Computed properties of HfNiC (P-62m)

This crystal was derived from TiNiC (P-62m; itself a constructed crystal) by replacing Ti by Hf.

We optimised the atoms and lattice with plane-wave r2SCAN in our DFT code, keeping the symmetry. We then ran the hybrid HSE06 (our DFT code) on the result. For comparison we relaxed it with PBEsol (our DFT code) and the machine-learned potential SevenNet-l3i5.

Computing times, on virtual CPUs of a shared AMD EPYC server
Method | k-points | One run
r2SCAN (our DFT code) | 7×7×11 | 56 s on 1 CPU
PBEsol (our DFT code) | 7×7×11 | 46 s on 1 CPU
MS1 (VASP) | 7×7×11 | not given
r2SCAN+rVV10 (our DFT code) | 7×7×11 | 47 s on 1 CPU
HSE06 (our DFT code) | 7×7×10 | 64 s on 8 CPUs
SevenNet-l3i5 | n/a | under 1 s on 1 CPU
PBEsol+DMFT (w2dynamics) | 16×10×10 | not given
One run is the wall time to compute the 9-atom cell from scratch, at fixed geometry with those k-points, plus any analysis of its bands, orbitals and charges, which differs between methods. DMFT's k-points and times are for primitive cells, which can have fewer atoms, and one run covers its bands and all the iterations of its loop.

The properties listed below are for a state with no moment on Ni. The formation energy's elemental references include diamond-cubic C. HSE06 tends to make a metal's bands too wide and its moments too large, so a GGA is often nearer to measurement. The density of states is a broadened average over interpolated bands, and can be 20% or more from the value at the Fermi level itself. A review of the runs doubts the density of states, as the average over energy may be far from the value at the Fermi level itself, and can even change the other way.

The crystal is hexagonal (P-62m). Its primitive cell in extended XYZ format, in Å:
9
Lattice="5.9278 0 0 -2.9639 5.1336 0 0 0 3.2872" pbc="T T T"
C 0 0 0
C 0 3.422 1.644
C 2.964 1.711 1.644
Hf 2.38 0 0
Hf 1.774 3.073 0
Hf -1.19 2.061 0
Ni 4.434 0 1.644
Ni 0.747 1.293 1.644
Ni -2.217 3.84 1.644

Property | Method and value
Formation energy (eV/atom) | r2SCAN gives −0.399, PBEsol gives −0.408, SevenNet-l3i5 gives −0.323
Volume per atom (Å³) | r2SCAN gives 11.11, PBEsol gives 10.93, SevenNet-l3i5 gives 11.38
Bulk modulus (GPa) | PBEsol gives 257, SevenNet-l3i5 gives 269
Density of states at E_F (states/eV per atom) | r2SCAN gives 0.24, HSE06 gives 0.09, PBEsol gives 0.33
Shear modulus (GPa) | PBEsol gives 111, SevenNet-l3i5 gives 60
Debye temperature from elasticity (K) | PBEsol gives 446, SevenNet-l3i5 gives 334
Highest phonon at Γ (cm⁻¹) | PBEsol gives 468, SevenNet-l3i5 gives 482

It has no band gap in r2SCAN, and the states at the Fermi level are mainly Ni d and Hf d. It has none in HSE06 either. Dynamical mean-field theory (PBEsol+DMFT in w2dynamics; U = 8.5 eV and J = 0.93 eV on Ni d) describes the paramagnet at 600 K. Such results depend on U and J. The paramagnet is a Fermi liquid. It has a mass enhancement of 1.1 and no large unscreened d moment.

At 0 K, r2SCAN finds no imaginary vibration in a supercell of 144 atoms.